Relaxed structures from a DFT study of the rock-salt TiC(001) / fcc Ir(111) junction

They can include metastable forms and reference structures, such as a clean host or a free molecule. Learned potentials proposed many of the starting structures, and made any amorphous part.

The stack (C55Ir80Ti55), relaxed in r2SCAN under constraints:
190
Lattice="9.7398 0 0 -2.9596 10.5465 0 0 0 33" pbc="T T F"
C 0 0 6.5
Ti 4.87 0 6.5
Ti 1.945 0.959 6.5
C 6.814 0.959 6.5
C 3.889 1.918 6.5
Ti 8.759 1.918 6.5
C 0.964 2.876 6.5
Ti 5.834 2.876 6.5
Ti 2.908 3.835 6.5
C 7.778 3.835 6.5
Ti -0.017 4.794 6.5
C 4.853 4.794 6.5
C 1.927 5.753 6.5
Ti 6.797 5.753 6.5
C -0.998 6.711 6.5
Ti 3.872 6.711 6.5
Ti 0.947 7.67 6.5
C 5.816 7.67 6.5
Ti -1.979 8.629 6.5
C 2.891 8.629 6.5
C -0.034 9.588 6.5
Ti 4.836 9.588 6.5
Ti 0 0 8.665
C 4.87 0 8.665
C 1.945 0.959 8.665
Ti 6.814 0.959 8.665
Ti 3.889 1.918 8.665
C 8.759 1.918 8.665
Ti 0.964 2.876 8.665
C 5.834 2.876 8.665
C 2.908 3.835 8.665
Ti 7.778 3.835 8.665
C -0.017 4.794 8.665
Ti 4.853 4.794 8.665
Ti 1.927 5.753 8.665
C 6.797 5.753 8.665
Ti -0.998 6.711 8.665
C 3.872 6.711 8.665
C 0.947 7.67 8.665
Ti 5.816 7.67 8.665
C -1.979 8.629 8.665
Ti 2.891 8.629 8.665
Ti -0.034 9.588 8.665
C 4.836 9.588 8.665
Ti 4.87 0.007 10.816
C 9.733 0.003 10.82
Ti 1.94 0.964 10.824
C 6.81 0.962 10.819
C 3.889 1.922 10.824
Ti 8.759 1.916 10.824
C 0.964 2.876 10.832
Ti 5.828 2.876 10.824
Ti 2.908 3.835 10.824
C 7.778 3.836 10.841
Ti -0.011 4.795 10.824
C 4.852 4.794 10.831
C 1.927 5.749 10.826
Ti 6.799 5.753 10.824
C -0.994 6.708 10.82
Ti 3.876 6.706 10.824
Ti 0.946 7.663 10.818
C 5.823 7.667 10.82
Ti -1.982 8.625 10.819
C 2.893 8.628 10.821
C -0.036 9.588 10.823
Ti 4.837 9.591 10.819
Ti 2.891 8.63 12.936
Ti -0.035 9.584 12.93
C 1.941 0.949 12.973
Ti 6.808 0.964 12.981
Ti 3.878 1.919 12.986
C 8.754 1.929 12.995
Ti 0.956 2.875 12.994
C 5.837 2.89 13.013
C 2.907 3.835 13.012
Ti 7.78 3.835 12.959
C -0.019 4.781 13.014
Ti 4.861 4.796 12.993
C 6.804 5.742 12.993
Ti 1.937 5.753 12.987
Ti -0.99 6.709 12.983
C 3.875 6.719 12.973
C 0.955 7.677 12.972
Ti 5.819 7.674 12.969
C -1.969 8.631 12.97
C 4.828 9.585 12.963
C 1.9 10.539 12.96
Ti 6.778 10.541 12.972
Ti 4.847 0.007 15.029
Ti 4.82 9.586 15.043
Ti 1.944 0.927 15.056
C 6.752 0.928 15.141
Ti 8.789 1.867 15.091
Ti 5.857 2.839 15.128
Ti 2.913 3.837 15.121
Ti -0.034 4.83 15.126
Ti 6.769 5.8 15.086
C -0.94 6.742 15.149
Ti 3.869 6.745 15.059
Ti 0.967 7.663 15.052
Ti -1.965 8.619 15.058
C 3.862 1.88 15.166
C 0.967 2.819 15.247
C 4.851 4.855 15.237
C 1.951 5.795 15.175
C 5.891 7.687 15.163
C 6.704 10.526 15.168
C 2.911 8.64 15.303
C -0.042 9.572 15.344
C 7.779 3.839 15.436
Ir 6.325 0.605 17.183
Ir 3.661 1.302 17.192
Ir 2.124 6.364 17.211
Ir -0.569 7.055 17.2
Ir 6.512 7.737 17.23
Ir 6.017 10.483 17.226
Ir 1.018 1.979 17.266
Ir 4.784 5.663 17.26
Ir 3.935 8.449 17.294
Ir 1.407 9.186 17.258
Ir -1.138 9.827 17.299
Ir 8.114 2.587 17.448
Ir 7.422 5.044 17.435
Ir 5.486 3.18 17.607
Ir 2.889 3.84 17.635
Ir 0.299 4.48 17.604
Ir 0.657 0.299 19.536
Ir 7.778 0.946 19.545
Ir 3.635 6.879 19.547
Ir 1.01 7.543 19.531
Ir -1.617 8.207 19.513
Ir 5.506 8.867 19.504
Ir 2.896 9.527 19.523
Ir 0.306 10.186 19.536
Ir 5.136 1.586 19.61
Ir 2.495 2.245 19.634
Ir -0.858 5.603 19.638
Ir 6.261 6.23 19.559
Ir -0.136 2.915 19.667
Ir 6.981 3.597 19.712
Ir 4.376 4.288 19.72
Ir 1.769 4.957 19.706
Ir 4.75 0.072 21.794
Ir 2.13 0.726 21.809
Ir 9.252 1.384 21.822
Ir 6.635 2.043 21.83
Ir 4.008 2.706 21.836
Ir 1.382 3.373 21.841
Ir 8.5 4.046 21.846
Ir 0.634 6.045 21.834
Ir 7.758 6.7 21.807
Ir 5.145 7.356 21.794
Ir 2.523 8.008 21.793
Ir -0.102 8.665 21.789
Ir 7.022 9.319 21.783
Ir 4.409 9.971 21.781
Ir 5.88 4.719 21.851
Ir 3.257 5.382 21.854
Ir 6.247 0.533 24.013
Ir 3.627 1.192 24.013
Ir 1.007 1.851 24.013
Ir 8.127 2.51 24.013
Ir 5.507 3.169 24.013
Ir 2.887 3.828 24.013
Ir 0.267 4.488 24.013
Ir 7.387 5.147 24.013
Ir 4.767 5.806 24.013
Ir 2.147 6.465 24.013
Ir -0.473 7.124 24.013
Ir 6.647 7.783 24.013
Ir 4.027 8.443 24.013
Ir 1.407 9.102 24.013
Ir -1.213 9.761 24.013
Ir 5.907 10.42 24.013
Ir 0.63 0.318 26.231
Ir 7.75 0.978 26.231
Ir 5.13 1.637 26.231
Ir 2.51 2.296 26.231
Ir -0.11 2.955 26.231
Ir 7.01 3.614 26.231
Ir 4.39 4.273 26.231
Ir 1.77 4.933 26.231
Ir -0.85 5.592 26.231
Ir 6.27 6.251 26.231
Ir 3.65 6.91 26.231
Ir 1.03 7.569 26.231
Ir -1.59 8.228 26.231
Ir 5.53 8.888 26.231
Ir 2.91 9.547 26.231
Ir 0.29 10.206 26.231

The stack (C55Ir80Ti55), relaxed in r2SCAN under constraints:
190
Lattice="9.7398 0 0 -2.9596 10.5465 0 0 0 33" pbc="T T F"
C 0 0 6.5
Ti 4.87 0 6.5
Ti 1.945 0.959 6.5
C 6.814 0.959 6.5
C 3.889 1.918 6.5
Ti 8.759 1.918 6.5
C 0.964 2.876 6.5
Ti 5.834 2.876 6.5
Ti 2.908 3.835 6.5
C 7.778 3.835 6.5
Ti -0.017 4.794 6.5
C 4.853 4.794 6.5
C 1.927 5.753 6.5
Ti 6.797 5.753 6.5
C -0.998 6.711 6.5
Ti 3.872 6.711 6.5
Ti 0.947 7.67 6.5
C 5.816 7.67 6.5
Ti -1.979 8.629 6.5
C 2.891 8.629 6.5
C -0.034 9.588 6.5
Ti 4.836 9.588 6.5
Ti 0 0 8.665
C 4.87 0 8.665
C 1.945 0.959 8.665
Ti 6.814 0.959 8.665
Ti 3.889 1.918 8.665
C 8.759 1.918 8.665
Ti 0.964 2.876 8.665
C 5.834 2.876 8.665
C 2.908 3.835 8.665
Ti 7.778 3.835 8.665
C -0.017 4.794 8.665
Ti 4.853 4.794 8.665
Ti 1.927 5.753 8.665
C 6.797 5.753 8.665
Ti -0.998 6.711 8.665
C 3.872 6.711 8.665
C 0.947 7.67 8.665
Ti 5.816 7.67 8.665
C -1.979 8.629 8.665
Ti 2.891 8.629 8.665
Ti -0.034 9.588 8.665
C 4.836 9.588 8.665
Ti 4.87 0.001 10.824
Ti 1.95 0.953 10.824
C 6.818 0.956 10.819
C 3.895 1.914 10.82
Ti 8.758 1.911 10.816
C 0.966 2.876 10.823
Ti 5.832 2.873 10.819
Ti 2.911 3.839 10.819
C 7.776 3.836 10.821
Ti -0.017 4.801 10.818
C 4.846 4.797 10.82
C 1.923 5.756 10.82
Ti 6.793 5.758 10.824
C -0.997 6.715 10.826
Ti 3.87 6.711 10.824
Ti 0.941 7.669 10.824
C 5.817 7.67 10.831
Ti -1.979 8.629 10.824
C 2.891 8.628 10.841
C -0.035 9.588 10.831
Ti 4.841 9.588 10.824
C 6.78 10.542 10.824
Ti 0.965 2.88 12.93
Ti 7.778 3.834 12.937
C 1.948 0.968 12.973
Ti 6.821 0.954 12.981
Ti 3.891 1.923 12.971
C 8.77 1.925 12.96
C 5.841 2.879 12.963
C 2.898 3.833 12.97
C -0.026 4.786 12.972
Ti 4.85 4.79 12.969
C 6.794 5.745 12.973
Ti 1.919 5.754 12.983
Ti -1.008 6.711 12.987
C 3.866 6.722 12.993
C 0.949 7.683 13.014
Ti 5.808 7.668 12.993
C -1.978 8.628 13.012
Ti 2.89 8.629 12.959
Ti -0.026 9.589 12.994
C 4.832 9.574 13.013
Ti -2.949 10.545 12.986
C 1.916 10.535 12.994
Ti 8.782 1.911 15.029
Ti 5.849 2.879 15.043
Ti 4.84 0.05 15.091
Ti 1.945 0.99 15.056
C 6.878 0.989 15.141
Ti 2.894 3.845 15.058
Ti -0.038 4.8 15.053
C 1.87 5.722 15.149
Ti 6.801 5.719 15.059
Ti 3.901 6.664 15.087
Ti 0.963 7.634 15.126
Ti -1.984 8.629 15.121
Ti 4.813 9.625 15.127
C 0.028 0.038 15.166
C 3.965 1.938 15.168
C 4.778 4.777 15.163
C -1.021 6.668 15.176
C 5.818 7.609 15.238
C -0.038 9.645 15.246
C 0.971 2.891 15.348
C 7.756 3.825 15.296
C 2.89 8.625 15.437
Ir 0.233 0.612 17.191
Ir 7.309 1.309 17.183
Ir 4.657 1.977 17.227
Ir 4.162 4.723 17.229
Ir 1.502 5.405 17.2
Ir -1.191 6.097 17.211
Ir 2.073 2.632 17.3
Ir -0.47 3.274 17.261
Ir 6.741 4.012 17.293
Ir 5.89 6.797 17.261
Ir -0.084 10.481 17.264
Ir 3.252 7.416 17.437
Ir 2.56 9.873 17.445
Ir 0.636 7.979 17.605
Ir -1.954 8.619 17.635
Ir 5.188 9.28 17.606
Ir 5.856 0.967 19.545
Ir 3.237 1.614 19.536
Ir 0.629 2.274 19.537
Ir 7.778 2.933 19.522
Ir 5.168 3.593 19.504
Ir 2.551 4.253 19.513
Ir -0.076 4.916 19.531
Ir 7.039 5.581 19.547
Ir 8.498 0.327 19.609
Ir 4.413 6.23 19.559
Ir 1.792 6.856 19.639
Ir -1.561 10.214 19.633
Ir -0.835 7.503 19.707
Ir 6.298 8.172 19.72
Ir 3.693 8.863 19.712
Ir 1.07 9.545 19.666
Ir 4.382 0.529 21.822
Ir 1.764 1.187 21.809
Ir 8.884 1.841 21.794
Ir 6.265 2.489 21.781
Ir 3.653 3.141 21.783
Ir 1.037 3.795 21.789
Ir 8.151 4.451 21.792
Ir 5.53 5.104 21.794
Ir 2.917 5.76 21.807
Ir 0.301 6.415 21.835
Ir 2.174 8.414 21.846
Ir -0.447 9.087 21.841
Ir 6.666 9.753 21.836
Ir 4.04 10.417 21.83
Ir 7.417 7.078 21.854
Ir 4.794 7.741 21.851
Ir 2.887 0.062 24.013
Ir 0.267 0.722 24.013
Ir 7.387 1.381 24.013
Ir 4.767 2.04 24.013
Ir 2.147 2.699 24.013
Ir -0.472 3.358 24.013
Ir 6.647 4.017 24.013
Ir 4.027 4.676 24.013
Ir 1.408 5.336 24.013
Ir -1.212 5.995 24.013
Ir 5.907 6.654 24.013
Ir 3.288 7.313 24.013
Ir 0.668 7.972 24.013
Ir -1.952 8.631 24.013
Ir 5.168 9.291 24.013
Ir 2.548 9.95 24.013
Ir 8.504 0.277 26.231
Ir 5.884 0.936 26.231
Ir 3.264 1.595 26.231
Ir 0.644 2.254 26.231
Ir 7.764 2.913 26.231
Ir 5.144 3.572 26.231
Ir 2.524 4.231 26.231
Ir -0.095 4.891 26.231
Ir 7.024 5.55 26.231
Ir 4.404 6.209 26.231
Ir 1.785 6.868 26.231
Ir -0.835 7.527 26.231
Ir 6.284 8.186 26.231
Ir 3.665 8.846 26.231
Ir 1.045 9.505 26.231
Ir -1.575 10.164 26.231

The stack (C55Ir79Ti55), relaxed in r2SCAN under constraints:
189
Lattice="9.7398 0 0 -2.9596 10.5465 0 0 0 33" pbc="T T F"
C 0 0 6.5
Ti 4.87 0 6.5
Ti 1.945 0.959 6.5
C 6.814 0.959 6.5
C 3.889 1.918 6.5
Ti 8.759 1.918 6.5
C 0.964 2.876 6.5
Ti 5.834 2.876 6.5
Ti 2.908 3.835 6.5
C 7.778 3.835 6.5
Ti -0.017 4.794 6.5
C 4.853 4.794 6.5
C 1.927 5.753 6.5
Ti 6.797 5.753 6.5
C -0.998 6.711 6.5
Ti 3.872 6.711 6.5
Ti 0.947 7.67 6.5
C 5.816 7.67 6.5
Ti -1.979 8.629 6.5
C 2.891 8.629 6.5
C -0.034 9.588 6.5
Ti 4.836 9.588 6.5
Ti 0 0 8.665
C 4.87 0 8.665
C 1.945 0.959 8.665
Ti 6.814 0.959 8.665
Ti 3.889 1.918 8.665
C 8.759 1.918 8.665
Ti 0.964 2.876 8.665
C 5.834 2.876 8.665
C 2.908 3.835 8.665
Ti 7.778 3.835 8.665
C -0.017 4.794 8.665
Ti 4.853 4.794 8.665
Ti 1.927 5.753 8.665
C 6.797 5.753 8.665
Ti -0.998 6.711 8.665
C 3.872 6.711 8.665
C 0.947 7.67 8.665
Ti 5.816 7.67 8.665
C -1.979 8.629 8.665
Ti 2.891 8.629 8.665
Ti -0.034 9.588 8.665
C 4.836 9.588 8.665
Ti 1.945 0.951 10.818
C 6.817 0.956 10.814
C 3.888 1.915 10.822
Ti 8.758 1.92 10.816
C 0.959 2.881 10.819
Ti 5.836 2.88 10.814
Ti 2.902 3.843 10.82
C 7.773 3.84 10.817
Ti -0.015 4.797 10.825
C 4.851 4.799 10.82
C 1.926 5.757 10.832
Ti 6.793 5.753 10.822
C -0.993 6.714 10.846
Ti 3.866 6.712 10.825
Ti 0.953 7.671 10.837
C 5.817 7.67 10.83
Ti -1.971 8.629 10.822
C 2.886 8.625 10.832
C -0.029 9.581 10.825
Ti 4.837 9.583 10.824
C -2.953 10.543 10.817
Ti 1.91 10.535 10.822
Ti 6.813 0.958 12.949
Ti 3.886 1.911 12.92
Ti 0.007 0.005 12.959
C 4.872 0.002 12.978
C 1.956 0.96 12.967
C 8.76 1.918 12.951
Ti 0.961 2.873 12.956
C 5.82 2.87 12.951
C 2.901 3.827 12.963
Ti 7.776 3.843 12.973
C -0.023 4.808 12.992
Ti 4.841 4.792 12.973
Ti 1.912 5.763 13.011
C 6.806 5.768 13.004
Ti -0.988 6.718 12.965
C 3.868 6.717 13.007
Ti 5.824 7.672 12.978
C -1.968 8.615 12.995
Ti 2.888 8.622 13.004
Ti -0.016 9.572 13.006
C 4.835 9.586 12.965
C 0.943 7.66 13.081
Ti 1.958 0.942 15.044
Ti 8.753 1.907 15.025
Ti 5.809 2.875 15.017
Ti 2.891 3.821 15.03
Ti 4.819 9.625 15.039
C 0.068 0.021 15.129
Ti 4.882 0.002 15.06
C 7.706 3.811 15.136
Ti 0.006 4.747 15.082
C 4.814 4.756 15.136
Ti 6.824 5.712 15.103
Ti 3.91 6.693 15.103
Ti -2.013 8.685 15.072
C 6.871 0.96 15.18
C 0.903 2.864 15.199
C 1.924 5.711 15.236
C 2.892 8.665 15.222
C 0.021 9.616 15.177
Ti 0.964 7.679 15.293
C 5.814 7.726 15.252
C 3.889 1.911 15.361
C -0.988 6.74 15.516
Ir 0.548 0.151 17.188
Ir 7.662 0.847 17.212
Ir 2.619 2.298 17.248
Ir 0.038 2.908 17.24
Ir 7.157 3.57 17.173
Ir 4.49 4.269 17.16
Ir 1.848 4.975 17.224
Ir 2.942 9.302 17.236
Ir 0.283 10.035 17.207
Ir 5.135 1.603 17.262
Ir 5.626 8.621 17.265
Ir -0.79 5.552 17.377
Ir -1.436 8.004 17.419
Ir 6.285 6.156 17.523
Ir 3.679 6.818 17.581
Ir 2.162 0.626 19.464
Ir 9.284 1.289 19.453
Ir 6.669 1.947 19.473
Ir 4.066 2.62 19.499
Ir 1.467 3.273 19.488
Ir 8.601 3.922 19.501
Ir 5.964 4.566 19.547
Ir 0.694 5.933 19.549
Ir -0.014 8.561 19.543
Ir 7.088 9.204 19.498
Ir 4.45 9.847 19.489
Ir 1.828 10.49 19.473
Ir 3.302 5.23 19.565
Ir 7.815 6.568 19.628
Ir 2.529 7.909 19.589
Ir 5.181 7.254 19.655
Ir 6.302 0.432 21.727
Ir 3.674 1.087 21.726
Ir 1.053 1.746 21.725
Ir 8.181 2.395 21.731
Ir 5.561 3.053 21.732
Ir 2.941 3.706 21.745
Ir 0.327 4.369 21.746
Ir -1.164 9.668 21.739
Ir 5.958 10.327 21.734
Ir 7.453 5.02 21.763
Ir 4.825 5.685 21.769
Ir 2.193 6.354 21.767
Ir -0.417 7.02 21.768
Ir 6.704 7.689 21.779
Ir 4.067 8.349 21.777
Ir 1.451 9.011 21.764
Ir 0.682 0.21 23.945
Ir 7.802 0.869 23.945
Ir 5.182 1.529 23.945
Ir 2.562 2.188 23.945
Ir -0.058 2.847 23.945
Ir 7.062 3.506 23.945
Ir 4.442 4.165 23.945
Ir 1.822 4.824 23.945
Ir -0.798 5.484 23.945
Ir 6.322 6.143 23.945
Ir 3.702 6.802 23.945
Ir 1.082 7.461 23.945
Ir -1.537 8.12 23.945
Ir 5.582 8.779 23.945
Ir 2.962 9.439 23.945
Ir 0.343 10.098 23.945
Ir 2.185 0.655 26.163
Ir 9.305 1.314 26.163
Ir 6.685 1.974 26.163
Ir 4.065 2.633 26.163
Ir 1.445 3.292 26.163
Ir 8.565 3.951 26.163
Ir 5.945 4.61 26.163
Ir 3.325 5.269 26.163
Ir 0.705 5.929 26.163
Ir 7.825 6.588 26.163
Ir 5.205 7.247 26.163
Ir 2.585 7.906 26.163
Ir -0.034 8.565 26.163
Ir 7.085 9.224 26.163
Ir 4.465 9.884 26.163
Ir 1.846 10.543 26.163

The stack (C55Ir78Ti55), relaxed in r2SCAN under constraints:
188
Lattice="9.7398 0 0 -2.9596 10.5465 0 0 0 33" pbc="T T F"
C 0 0 6.5
Ti 4.87 0 6.5
Ti 1.945 0.959 6.5
C 6.814 0.959 6.5
C 3.889 1.918 6.5
Ti 8.759 1.918 6.5
C 0.964 2.876 6.5
Ti 5.834 2.876 6.5
Ti 2.908 3.835 6.5
C 7.778 3.835 6.5
Ti -0.017 4.794 6.5
C 4.853 4.794 6.5
C 1.927 5.753 6.5
Ti 6.797 5.753 6.5
C -0.998 6.711 6.5
Ti 3.872 6.711 6.5
Ti 0.947 7.67 6.5
C 5.816 7.67 6.5
Ti -1.979 8.629 6.5
C 2.891 8.629 6.5
C -0.034 9.588 6.5
Ti 4.836 9.588 6.5
Ti 0 0 8.665
C 4.87 0 8.665
C 1.945 0.959 8.665
Ti 6.814 0.959 8.665
Ti 3.889 1.918 8.665
C 8.759 1.918 8.665
Ti 0.964 2.876 8.665
C 5.834 2.876 8.665
C 2.908 3.835 8.665
Ti 7.778 3.835 8.665
C -0.017 4.794 8.665
Ti 4.853 4.794 8.665
Ti 1.927 5.753 8.665
C 6.797 5.753 8.665
Ti -0.998 6.711 8.665
C 3.872 6.711 8.665
C 0.947 7.67 8.665
Ti 5.816 7.67 8.665
C -1.979 8.629 8.665
Ti 2.891 8.629 8.665
Ti -0.034 9.588 8.665
C 4.836 9.588 8.665
Ti 4.875 0 10.836
Ti 1.949 0.956 10.822
C 6.811 0.955 10.829
C 3.894 1.91 10.822
Ti 8.761 1.912 10.825
C 0.97 2.872 10.815
Ti 5.834 2.866 10.82
Ti 2.908 3.827 10.817
C 7.781 3.835 10.813
Ti -0.02 4.8 10.817
C 4.852 4.793 10.822
C 1.922 5.758 10.819
Ti 6.801 5.76 10.815
C -1.004 6.717 10.821
Ti 3.867 6.719 10.82
Ti 0.945 7.673 10.825
C 5.817 7.677 10.824
Ti -1.984 8.63 10.836
C 2.889 8.632 10.832
C -0.033 9.588 10.849
Ti 4.834 9.589 10.825
C -2.959 10.544 10.826
Ti 7.778 3.835 12.948
C -0.019 4.797 12.947
Ti 4.851 4.789 12.919
C 1.958 0.94 12.987
Ti 6.816 0.956 12.995
Ti 3.906 1.899 12.997
C 8.758 1.919 12.967
Ti 0.969 2.879 12.953
C 5.837 2.88 12.972
C 2.92 3.836 12.966
Ti 1.924 5.747 12.955
C 6.785 5.753 12.958
Ti -1.01 6.736 12.991
C 3.868 6.705 12.963
C 0.936 7.685 12.996
Ti 5.814 7.675 12.981
Ti 2.877 8.637 13
Ti -0.034 9.585 12.969
C 4.832 9.592 12.999
Ti -2.949 10.544 12.994
C -1.971 8.64 13.056
C 1.906 10.532 13.077
Ti 5.849 2.871 15.047
Ti 2.915 3.809 15.043
Ti -0.027 4.787 15.007
Ti 6.776 5.761 15.016
Ti 3.865 6.702 15.021
Ti 1.917 1.005 15.052
Ti 8.757 1.954 15.05
C 1.025 2.881 15.111
Ti 0.972 7.618 15.075
Ti 4.866 9.587 15.079
C -0.004 0.042 15.189
C 6.821 0.995 15.2
C 3.944 1.936 15.159
C 7.831 3.841 15.178
C 1.87 5.735 15.185
C -1.079 6.703 15.16
C 5.791 7.664 15.166
Ti -2 8.61 15.249
C 2.897 8.591 15.235
Ti 4.893 0.007 15.267
C 4.859 4.791 15.361
C -0.046 9.599 15.568
Ir -0.083 0.639 17.161
Ir 6.906 1.601 17.207
Ir 4.226 2.305 17.188
Ir 1.479 2.918 17.158
Ir 8.651 3.736 17.193
Ir 6.118 4.453 17.227
Ir 3.621 5.177 17.209
Ir 1.025 5.723 17.214
Ir -1.603 6.415 17.194
Ir 5.518 7.202 17.173
Ir 2.831 7.8 17.207
Ir 2.531 0.239 17.375
Ir 0.196 8.367 17.371
Ir 4.588 9.677 17.548
Ir 1.272 1.442 19.425
Ir 8.403 2.116 19.429
Ir 5.775 2.779 19.43
Ir 3.131 3.442 19.41
Ir 0.522 4.098 19.406
Ir 7.646 4.786 19.431
Ir 3.928 0.841 19.495
Ir 5.048 5.449 19.452
Ir 2.452 6.1 19.45
Ir -0.168 6.754 19.458
Ir 6.956 7.429 19.461
Ir 4.315 8.059 19.512
Ir 1.678 8.76 19.518
Ir 6.194 10.026 19.52
Ir 6.465 0.198 19.552
Ir -0.961 9.389 19.555
Ir 8.025 0.614 21.707
Ir 5.398 1.294 21.716
Ir 2.779 1.94 21.683
Ir 0.164 2.596 21.678
Ir 7.288 3.248 21.671
Ir 4.654 3.909 21.672
Ir 2.035 4.568 21.675
Ir -0.579 5.215 21.681
Ir 6.547 5.881 21.677
Ir 3.926 6.529 21.695
Ir 1.311 7.196 21.697
Ir -1.305 7.847 21.706
Ir 5.813 8.509 21.711
Ir 3.186 9.181 21.717
Ir 0.567 9.844 21.715
Ir -2.058 10.502 21.711
Ir 2.407 0.396 23.888
Ir -0.213 1.055 23.888
Ir 6.907 1.714 23.888
Ir 4.287 2.374 23.888
Ir 1.667 3.033 23.888
Ir -0.953 3.692 23.888
Ir 6.167 4.351 23.888
Ir 3.547 5.01 23.888
Ir 0.927 5.669 23.888
Ir -1.693 6.329 23.888
Ir 5.427 6.988 23.888
Ir 2.807 7.647 23.888
Ir 0.187 8.306 23.888
Ir -2.433 8.965 23.888
Ir 4.687 9.624 23.888
Ir 2.067 10.284 23.888
Ir 6.53 0.182 26.107
Ir 3.91 0.841 26.107
Ir 1.29 1.5 26.107
Ir 8.41 2.159 26.107
Ir 5.79 2.819 26.107
Ir 3.17 3.478 26.107
Ir 0.55 4.137 26.107
Ir 7.67 4.796 26.107
Ir 5.05 5.455 26.107
Ir 2.43 6.114 26.107
Ir -0.19 6.774 26.107
Ir 6.93 7.433 26.107
Ir 4.31 8.092 26.107
Ir 1.69 8.751 26.107
Ir -0.929 9.41 26.107
Ir 6.19 10.069 26.107
